Relaxed structures from a DFT study of an O vacancy holding one H in amorphous In-Ga-Zn oxide (In:Ga:Zn = 3:1:2)

They can include metastable forms and reference structures, such as a clean host or a free molecule. Learned potentials proposed many of the starting structures, and made any amorphous part.

A periodic cell (Ga12HIn36O95Zn24, charge +1), relaxed in HSE06:
168
Lattice="12.9662 0 0 0 12.9662 0 0 0 12.9662" pbc="T T T"
Ga 0.388 0.232 0.008
Zn 4.477 6.924 0.063
O 6.84 8.703 0.133
In 10.861 10.247 0.242
O 8.55 3.259 0.268
Zn 3.427 12.221 0.327
In 10.472 2.419 0.613
In 12.2 5.201 0.555
Zn 7.128 2.066 0.754
O 1.079 4.353 0.899
O 5.974 5.804 0.921
O 9.891 8.53 0.855
O 12.225 11.957 0.873
Zn 8.615 4.931 1.149
O 4.955 11.181 1.175
Ga 8.929 12.8 1.168
O 1.832 12.933 1.183
O 7.177 0.18 1.417
Zn 4.9 4.277 1.527
In 0.749 10.556 1.573
O 10.656 4.3 1.65
O 12.172 6.952 1.692
O 1.605 8.565 1.735
O 9.579 11.182 1.684
In 3.58 9.649 1.79
In 6.677 7.614 1.916
O 4.457 7.847 1.864
O 6.216 3.03 2.128
O 9.998 0.967 2.295
In 10.33 7.364 2.546
Ga 1.804 4.154 2.59
O 8.449 6.239 2.556
O 3.485 4.914 2.705
In 5.764 12.301 2.734
Zn 0.66 7.317 2.926
O 12.143 10.261 2.936
In 11.313 12.213 2.909
O 7.025 9.455 2.985
O 2.364 10.891 3.021
O 4.302 0.789 3.083
In 2.195 0.505 3.206
O 1.536 2.519 3.38
Zn 10.204 4.346 3.446
O 0.872 5.458 3.521
In 8.838 10.161 3.611
In 3.979 6.639 3.751
O 0.004 0.105 3.888
In 5.587 2.216 3.899
O 6.058 6.904 3.863
Zn 8.952 0.93 4.019
O 10.047 8.61 4.187
O 6.983 0.606 4.256
O 8.656 3.597 4.316
In 7.269 5.213 4.255
O 10.912 6.061 4.325
O 9.648 11.908 4.303
Zn 12.83 2.042 4.377
Zn 2.038 9.64 4.53
O 11.661 3.535 4.597
O 5.262 11.229 4.553
Ga 12.523 5.151 4.725
O 0.698 8.241 4.67
O 3.823 8.658 4.658
Zn 11.862 9.363 4.689
O 5.607 4.02 4.814
In 5.985 9.068 4.755
O 2.429 0.244 5.343
O 10.308 1.185 5.38
O 7.655 10.269 5.6
O 3.519 6.15 5.745
In 6.803 12.171 5.836
In 9.912 3.119 5.927
In 3.664 11.625 5.903
In 0.288 12.376 5.926
O 8.055 6.083 5.958
O 11.723 10.786 6.02
O 1.677 10.794 6.139
In 10.062 6.774 6.161
O 0.259 1.713 6.273
O 0.262 5.649 6.305
In 4.19 4.312 6.401
Ga 0.587 7.449 6.391
In 10.172 12.185 6.424
O 11.811 8.018 6.583
O 6.048 8.068 6.605
O 4.3 2.217 6.653
In 2.237 1.75 6.875
In 3.929 7.95 6.862
O 8.293 12.94 7.021
O 10.296 4.811 7.086
O 5.196 12.482 7.142
Ga 6.829 6.503 7.239
Zn 8.056 9.478 7.322
O 3.945 10.067 7.354
O 2.216 3.777 7.534
O 5.619 5.115 7.645
O 1.848 8.107 7.56
O 9.341 8.064 7.625
O 11.889 12.834 7.604
Zn 11.889 1.796 7.724
O 9.893 2.287 7.915
Zn 0.435 4.608 7.924
In 11.334 9.488 7.955
Zn 1.937 10.143 8.06
O 9.676 10.723 8.135
In 5.245 1.277 8.315
Ga 8.582 1.084 8.424
O 1.719 0.547 8.533
O 7.09 2.11 8.774
Ga 10.305 4.067 8.79
O 12.115 3.407 8.914
O 4.259 7.489 8.917
O 6.898 10.01 8.877
O 0.107 10.498 8.939
In 4.992 10.971 8.948
O 7.176 6.74 9.05
O 0.516 6.11 9.165
Zn 2.556 3.464 9.403
Zn 9.123 7.251 9.383
In 0.035 12.53 9.389
In 2.32 7.032 9.547
In 5.19 5.612 9.614
O 3.921 2.103 9.701
O 2.906 11.139 9.705
O 10.438 5.79 9.777
O 11.564 8.394 9.806
O 8.727 0.01 9.95
O 5.534 12.744 9.86
In 8.688 10.646 10.018
Zn 2.665 0.235 10.231
O 11.555 0.882 10.24
O 9.096 3.532 10.156
O 3.203 5.165 10.159
Ga 12.053 6.658 10.156
In 6.317 8.381 10.225
Ga 7.446 2.87 10.451
O 8.468 8.63 10.657
Zn 12.87 9.574 10.66
O 1.792 8.646 10.809
O 6.137 4.107 10.851
In 12.484 2.637 10.993
O 1.46 3.166 10.961
O 4.935 9.837 10.974
Ga 3.074 9.981 11.149
H 4.665 12.917 11.147
Ga 10.217 12.964 11.094
Zn 6.992 12.654 11.217
O 5.518 6.822 11.334
O 10.376 11.122 11.311
O 0.991 12.77 11.281
Zn 9.683 4.847 11.456
In 4.746 2.39 11.57
O 6.723 1.646 11.718
O 3.99 0.334 11.8
O 12.709 6.457 11.88
O 11.267 3.946 12.061
Zn 6.753 5.517 12.131
In 2.31 4.617 12.182
O 8.594 6.049 12.425
Zn 8.594 8.043 12.514
O 9.577 0.675 12.637
O 2.655 6.606 12.584
O 12.775 9.585 12.62
Zn 6.306 10.507 12.622
In 1.014 7.845 12.803
O 3.922 3.562 12.949
O 2.668 10.396 12.911
O 12.382 1.753 12.962

A periodic cell (Ga12HIn36O95Zn24, charge +1), relaxed in r2SCAN:
168
Lattice="12.9662 0 0 0 12.9662 0 0 0 12.9662" pbc="T T T"
Ga 0.511 0.384 0.019
O 3.889 3.702 0.037
Zn 5.754 10.006 0.018
Zn 4.508 6.921 0.059
O 6.977 8.64 0.072
O 8.575 3.186 0.214
Zn 3.439 12.293 0.338
In 10.521 2.425 0.529
In 12.117 5.394 0.571
Zn 7.17 1.963 0.731
O 1.001 4.495 0.865
O 6.061 5.814 0.958
In 10.894 9.369 0.97
O 12.409 12.164 0.966
Ga 9.029 12.696 0.958
O 1.985 0.247 1.147
Zn 8.541 4.819 1.128
O 7.197 12.922 1.057
O 4.802 11.115 1.234
In 0.758 10.628 1.427
O 9.692 11.102 1.525
Zn 4.946 4.311 1.557
O 10.669 4.308 1.664
O 11.785 7.223 1.718
O 4.58 7.949 1.708
O 1.55 8.555 1.732
In 6.856 7.653 1.917
O 9.056 8.472 1.907
O 6.214 2.95 2.054
In 3.474 9.616 2.101
O 9.93 0.944 2.173
Ga 1.749 4.221 2.545
O 3.442 4.997 2.633
O 8.363 5.848 2.705
O 11.978 10.07 2.725
In 5.944 12.091 2.682
In 11.308 12.218 2.804
Zn 0.477 7.401 2.866
O 6.808 9.859 2.865
O 4.367 0.607 3.045
In 10.095 7.053 2.978
O 2.151 10.988 3.066
In 2.222 0.517 3.189
O 1.56 2.591 3.4
Zn 10.143 4.057 3.421
O 0.68 5.517 3.382
In 8.826 10.03 3.49
In 4.024 6.717 3.623
In 5.55 2.104 3.817
O 6.125 7.044 3.837
O 12.958 0.082 3.879
Zn 8.972 1.015 3.937
O 7.034 0.514 4.092
O 9.695 11.792 4.184
O 8.638 3.301 4.349
In 7.21 5.066 4.288
O 3.706 8.786 4.257
Zn 12.873 1.989 4.399
O 10.843 5.844 4.474
O 11.675 3.436 4.582
O 9.978 8.497 4.55
Zn 11.765 9.336 4.615
Zn 1.869 9.678 4.585
O 5.183 11.227 4.581
O 5.496 3.968 4.681
Ga 12.522 5.059 4.736
O 0.553 8.251 4.688
In 5.918 9.143 4.683
O 2.388 0.304 5.334
O 10.35 1.096 5.318
O 7.635 10.278 5.475
O 3.562 6.256 5.642
In 6.779 12.175 5.77
O 8.059 5.875 5.945
O 11.819 10.751 5.922
In 3.603 11.659 5.866
In 0.292 12.419 5.934
In 9.968 3.032 5.979
In 10.043 6.749 6.234
O 1.659 10.805 6.199
O 0.345 5.598 6.267
In 10.166 12.131 6.285
O 0.229 1.723 6.352
In 4.197 4.384 6.36
Ga 0.56 7.415 6.419
O 6.091 8.105 6.55
O 4.321 2.276 6.632
O 11.792 7.897 6.829
In 2.245 1.798 6.889
In 4.014 7.892 6.929
O 8.276 12.944 6.946
O 10.348 4.765 7.103
Zn 7.988 9.433 7.148
O 5.14 12.54 7.054
Ga 7.033 6.612 7.28
O 3.955 10.025 7.263
O 2.252 3.846 7.526
O 1.893 8.075 7.53
O 5.599 5.293 7.571
O 8.86 7.785 7.565
O 11.912 12.718 7.635
O 9.691 10.547 7.779
Zn 11.881 1.699 7.882
In 11.59 9.666 7.885
O 9.922 2.232 7.961
Zn 0.45 4.648 7.956
Zn 1.987 10.1 8.115
In 5.3 1.332 8.262
Ga 8.549 1.045 8.395
O 1.879 0.57 8.569
O 7.142 2.195 8.748
Ga 10.323 4.089 8.815
O 6.908 10.037 8.777
In 5.035 11.019 8.777
O 12.144 3.465 8.924
O 4.338 7.633 8.998
O 0.213 10.476 9.051
O 0.528 6.175 9.196
O 7.16 6.702 9.172
Zn 2.64 3.484 9.377
Zn 9.168 7.37 9.435
In 0.214 12.538 9.423
In 5.257 5.656 9.601
In 2.369 7.083 9.585
O 5.89 12.694 9.568
O 4.007 2.112 9.724
O 11.378 8.464 9.744
In 8.826 10.713 9.682
O 3.053 11.195 9.668
O 10.449 5.862 9.77
O 8.83 12.881 9.819
O 11.711 0.988 10.132
O 3.255 5.202 10.111
Ga 12.052 6.785 10.141
O 9.134 3.581 10.193
In 6.299 8.449 10.195
Zn 2.888 0.286 10.31
Ga 7.468 2.921 10.451
O 8.422 8.821 10.584
O 1.925 8.739 10.766
O 10.651 11.164 10.76
Ga 10.357 0.009 10.897
O 1.555 3.188 10.941
O 6.172 4.172 10.883
Zn 12.131 9.881 10.871
In 12.538 2.765 10.973
O 5.012 9.966 11.158
Ga 3.099 10.109 11.172
O 1.16 12.832 11.316
Zn 9.698 4.957 11.446
O 5.526 6.888 11.365
Zn 6.038 12.928 11.388
In 4.7 2.501 11.647
O 6.711 1.738 11.726
O 4.195 0.377 11.903
O 12.685 6.645 11.9
O 11.292 4.072 12.05
Zn 6.803 5.62 12.126
In 2.271 4.698 12.167
Zn 8.725 8.151 12.436
H 10.297 8.595 12.377
O 9.736 0.622 12.481
O 8.654 6.136 12.504
O 2.693 6.667 12.511
In 1.159 8.034 12.642
O 12.682 9.601 12.717
O 12.46 1.878 12.912
O 2.587 10.446 12.944

A periodic cell (Ga12HIn36O95Zn24, charge +1), relaxed in HSE06:
168
Lattice="12.9662 0 0 0 12.9662 0 0 0 12.9662" pbc="T T T"
Ga 0.54 0.369 0.028
O 6.952 8.723 0.007
O 8.654 3.214 0.34
Zn 3.435 12.311 0.351
In 10.577 2.401 0.604
In 12.12 5.337 0.614
Zn 7.245 1.947 0.711
O 1.062 4.554 0.873
O 6.274 5.778 0.998
In 10.883 9.307 1.002
O 12.459 12.156 1.005
Ga 9.048 12.654 0.984
Zn 8.104 4.837 1.131
O 7.218 12.915 1.077
O 2.017 0.32 1.157
O 4.794 11.115 1.25
In 0.743 10.582 1.431
Zn 4.962 4.358 1.533
O 9.677 11.037 1.541
O 4.578 7.929 1.632
O 11.738 7.193 1.742
O 1.543 8.518 1.693
O 11.076 4.036 1.826
In 6.789 7.795 1.862
O 8.958 8.366 1.911
O 6.229 2.971 2
In 3.462 9.59 2.064
O 9.952 0.873 2.199
Ga 1.759 4.254 2.56
O 3.473 5.018 2.63
O 11.971 10.042 2.72
In 5.923 12.11 2.682
O 8.623 5.517 2.842
In 11.328 12.192 2.824
Zn 0.452 7.398 2.869
O 6.8 9.866 2.875
O 4.381 0.647 3.046
In 10.065 7.035 3.018
O 2.149 10.937 3.028
In 2.23 0.596 3.189
O 1.554 2.628 3.414
Zn 10.05 4.056 3.37
O 0.713 5.534 3.424
In 8.816 10.029 3.482
In 4.081 6.694 3.647
In 5.616 2.119 3.766
O 6.186 7.027 3.76
O 12.962 0.096 3.882
Zn 8.996 1.026 3.963
O 7.035 0.501 4.087
O 3.741 8.759 4.189
O 9.717 11.759 4.194
In 7.239 5.037 4.332
Zn 12.835 2.014 4.398
O 8.623 3.197 4.41
O 10.897 5.934 4.537
O 9.952 8.535 4.513
Zn 11.745 9.333 4.638
Zn 1.876 9.678 4.566
O 5.183 11.235 4.571
O 11.641 3.462 4.651
O 5.517 3.951 4.678
Ga 12.514 5.062 4.741
O 0.552 8.265 4.688
In 5.913 9.154 4.686
O 2.408 0.327 5.317
O 10.378 1.072 5.35
O 7.608 10.276 5.48
O 3.604 6.248 5.646
In 3.615 11.687 5.847
In 6.787 12.179 5.762
O 11.837 10.758 5.934
In 0.295 12.434 5.922
In 9.985 3.02 5.992
O 8.055 5.888 5.958
O 1.683 10.837 6.168
O 0.237 1.706 6.348
O 0.332 5.612 6.282
In 10.053 6.72 6.284
In 10.188 12.124 6.285
In 4.212 4.376 6.365
Ga 0.539 7.423 6.407
O 6.053 8.083 6.512
O 4.301 2.292 6.663
O 11.778 7.927 6.823
In 2.233 1.807 6.887
In 3.994 7.894 6.935
O 8.29 12.909 6.947
O 5.15 12.548 7.033
O 10.302 4.754 7.136
Zn 8.019 9.449 7.148
O 3.962 10.031 7.232
Ga 7.017 6.629 7.277
O 2.243 3.841 7.529
O 1.879 8.083 7.514
O 5.607 5.284 7.567
O 8.841 7.774 7.567
O 11.941 12.712 7.638
O 9.708 10.54 7.789
Zn 11.879 1.691 7.881
In 11.606 9.675 7.899
O 9.92 2.22 7.967
Zn 0.448 4.665 7.971
Zn 1.978 10.114 8.083
In 5.282 1.332 8.251
Ga 8.556 1.026 8.384
O 1.88 0.603 8.582
O 7.134 2.167 8.716
Ga 10.319 4.087 8.842
O 6.904 10.052 8.777
In 5.026 11.017 8.752
O 12.133 3.461 8.934
O 4.297 7.631 8.987
O 0.211 10.494 9.046
O 0.511 6.182 9.232
O 7.11 6.74 9.171
Zn 2.643 3.475 9.378
Zn 9.156 7.357 9.44
In 0.231 12.547 9.425
O 5.837 12.698 9.55
In 5.217 5.682 9.568
In 2.34 7.093 9.595
O 3.05 11.195 9.638
O 4.026 2.122 9.738
O 11.388 8.46 9.748
In 8.839 10.713 9.68
O 10.428 5.855 9.802
O 8.82 12.876 9.827
O 11.715 0.967 10.141
O 3.24 5.213 10.081
O 9.116 3.577 10.197
Ga 12.025 6.773 10.175
In 6.306 8.48 10.191
Zn 2.897 0.296 10.318
Ga 7.438 2.952 10.38
O 8.421 8.828 10.568
O 6.164 4.209 10.826
O 1.894 8.748 10.767
O 10.628 11.171 10.767
Ga 10.346 0.016 10.915
O 1.535 3.207 10.937
Zn 12.095 9.884 10.886
In 12.526 2.753 10.976
O 4.976 9.961 11.115
Ga 3.06 10.124 11.149
Zn 6.047 0.028 11.347
O 5.487 6.922 11.347
O 1.181 12.809 11.32
Zn 9.689 4.899 11.515
In 4.712 2.522 11.647
O 6.725 1.797 11.708
O 4.217 0.407 11.922
O 12.627 6.632 11.942
Zn 6.789 5.687 12.029
O 11.302 4.051 12.071
In 2.264 4.697 12.149
O 2.647 6.679 12.415
Zn 8.703 8.138 12.429
H 10.277 8.635 12.396
O 9.742 0.605 12.515
O 8.624 6.14 12.469
In 1.102 8.013 12.621
O 12.656 9.587 12.732
O 12.468 1.833 12.873
O 3.944 3.796 12.943
Zn 4.429 7.025 12.925
Zn 5.719 10.085 12.917
O 2.595 10.464 12.932
